Relaxed crystal structures

NaTiTa2N4 (R-3m), relaxed in r2SCAN:
{"group": "R-3m", "cell": {"a": 3.091, "c": 31.78}, "sites": [["Ti", "3a", 0, 0, 0], ["Na", "3b", 0, 0, 0.5], ["Ta", "6c", 0, 0, 0.255], ["N", "6c", 0, 0, 0.372], ["N", "6c", 0, 0, 0.1126]]}

TiW2N4 (P-3m1), relaxed in r2SCAN:
{"group": "P-3m1", "cell": {"a": 2.927, "c": 10.353}, "sites": [["Ti", "1a", 0, 0, 0], ["W", "2d", "2/3", "1/3", 0.2575], ["N", "2d", "1/3", "2/3", 0.1217], ["N", "2d", "1/3", "2/3", 0.3633]]}

La2Th2TiN5 (Immm), relaxed in r2SCAN:
{"group": "Immm", "cell": {"a": 3.887, "b": 3.611, "c": 23.528}, "sites": [["Ti", "2a", 0, 0, 0], ["N", "2b", 0.5, 0, 0], ["N", "4i", 0, 0, 0.0892], ["La", "4i", 0, 0, 0.1942], ["N", "4i", 0, 0, 0.3141], ["Th", "4i", 0, 0, 0.4168]]}

La3Th2Ti2N8 (I4/mmm), relaxed in r2SCAN:
{"group": "I4/mmm", "cell": {"a": 3.943, "c": 29.957}, "sites": [["La", "2a", 0, 0, 0], ["Th", "4e", 0, 0, 0.1192], ["La", "4e", 0, 0, 0.7088], ["Ti", "4e", 0, 0, 0.5666], ["N", "8g", 0, 0.5, 0.0595], ["N", "4e", 0, 0, 0.6312], ["N", "4e", 0, 0, 0.2009]]}

La3Th2Ti2N8 (I4mm), relaxed in r2SCAN:
{"group": "I4mm", "cell": {"a": 3.922, "c": 30.131}, "sites": [["Th", "2a", 0, 0, 0], ["Th", "2a", 0, 0, 0.1214], ["La", "2a", 0, 0, 0.8802], ["La", "2a", 0, 0, 0.7094], ["La", "2a", 0, 0, 0.2932], ["Ti", "2a", 0, 0, 0.5657], ["Ti", "2a", 0, 0, 0.436], ["N", "4b", 0, 0.5, 0.0557], ["N", "4b", 0, 0.5, 0.949], ["N", "2a", 0, 0, 0.6297], ["N", "2a", 0, 0, 0.3718], ["N", "2a", 0, 0, 0.199], ["N", "2a", 0, 0, 0.7939]]}

La2Th2TiN5 (Immm), relaxed in PBEsol:
{"group": "Immm", "cell": {"a": 3.865, "b": 3.556, "c": 23.365}, "sites": [["Ti", "2a", 0, 0, 0], ["N", "2b", 0.5, 0, 0], ["N", "4i", 0, 0, 0.089], ["La", "4i", 0, 0, 0.1944], ["N", "4i", 0, 0, 0.3138], ["Th", "4i", 0, 0, 0.4167]]}

La2Ce2TiN5 (Immm), relaxed in PBEsol:
{"group": "Immm", "cell": {"a": 3.843, "b": 3.498, "c": 23.179}, "sites": [["Ti", "2a", 0, 0, 0], ["N", "2b", 0.5, 0, 0], ["N", "4i", 0, 0, 0.0884], ["La", "4i", 0, 0, 0.192], ["N", "4i", 0, 0, 0.317], ["Ce", "4i", 0, 0, 0.4179]]}

La3Th2Ti2N8 (C2/m), relaxed in r2SCAN:
{"group": "C2/m", "cell": {"a": 30.33, "b": 3.921, "c": 7.853, "beta": 97.47}, "sites": [["Th", "4i", 0.4991, 0, 0.2496], ["Th", "4i", 0.6221, 0, 0.3113], ["La", "4i", 0.6196, 0, 0.8094], ["La", "4i", 0.2088, 0, 0.1013], ["La", "4i", 0.2088, 0, 0.6066], ["Ti", "4i", 0.065, 0, 0.0363], ["Ti", "4i", 0.065, 0, 0.529], ["N", "4i", 0.5533, 0, 0.0301], ["N", "4i", 0.5534, 0, 0.5235], ["N", "4i", 0.0497, 0, 0.275], ["N", "4i", 0.0569, 0, 0.7785], ["N", "4i", 0.1288, 0, 0.0926], ["N", "4i", 0.129, 0, 0.5377], ["N", "4i", 0.7012, 0, 0.3531], ["N", "4i", 0.7047, 0, 0.8497]]}

La5Th3Ti4N14 (P4mm), relaxed in r2SCAN:
{"group": "P4mm", "cell": {"a": 3.944, "c": 25.006}, "sites": [["Th", "1a", 0, 0, 0], ["Th", "1a", 0, 0, 0.146], ["N", "1a", 0, 0, 0.2394], ["La", "1a", 0, 0, 0.3533], ["N", "1a", 0, 0, 0.4473], ["Ti", "1a", 0, 0, 0.5241], ["Ti", "1a", 0, 0, 0.6825], ["N", "1a", 0, 0, 0.7589], ["La", "1a", 0, 0, 0.8567], ["Ti", "1b", 0.5, 0.5, 0.0799], ["N", "1b", 0.5, 0.5, 0.1564], ["La", "1b", 0.5, 0.5, 0.2526], ["N", "1b", 0.5, 0.5, 0.3531], ["La", "1b", 0.5, 0.5, 0.4593], ["Th", "1b", 0.5, 0.5, 0.6033], ["La", "1b", 0.5, 0.5, 0.7467], ["N", "1b", 0.5, 0.5, 0.8466], ["Ti", "1b", 0.5, 0.5, 0.9228], ["N", "2c", 0.5, 0, 0.0682], ["N", "2c", 0.5, 0, 0.5395], ["N", "2c", 0.5, 0, 0.6658], ["N", "2c", 0.5, 0, 0.9401]]}

Ac5Th3Ti4N14 (P4mm), relaxed in r2SCAN:
{"group": "P4mm", "cell": {"a": 3.987, "c": 25.68}, "sites": [["Th", "1a", 0, 0, 0], ["Ac", "1a", 0, 0, 0.1417], ["N", "1a", 0, 0, 0.2472], ["Ac", "1a", 0, 0, 0.3483], ["N", "1a", 0, 0, 0.4504], ["Ti", "1a", 0, 0, 0.5258], ["Ti", "1a", 0, 0, 0.6795], ["N", "1a", 0, 0, 0.7541], ["Ac", "1a", 0, 0, 0.8584], ["Ti", "1b", 0.5, 0.5, 0.0772], ["N", "1b", 0.5, 0.5, 0.1547], ["Th", "1b", 0.5, 0.5, 0.2476], ["N", "1b", 0.5, 0.5, 0.3378], ["Ac", "1b", 0.5, 0.5, 0.4625], ["Th", "1b", 0.5, 0.5, 0.6038], ["Ac", "1b", 0.5, 0.5, 0.7457], ["N", "1b", 0.5, 0.5, 0.8492], ["Ti", "1b", 0.5, 0.5, 0.9241], ["N", "2c", 0.5, 0, 0.0631], ["N", "2c", 0.5, 0, 0.5401], ["N", "2c", 0.5, 0, 0.6631], ["N", "2c", 0.5, 0, 0.9402]]}
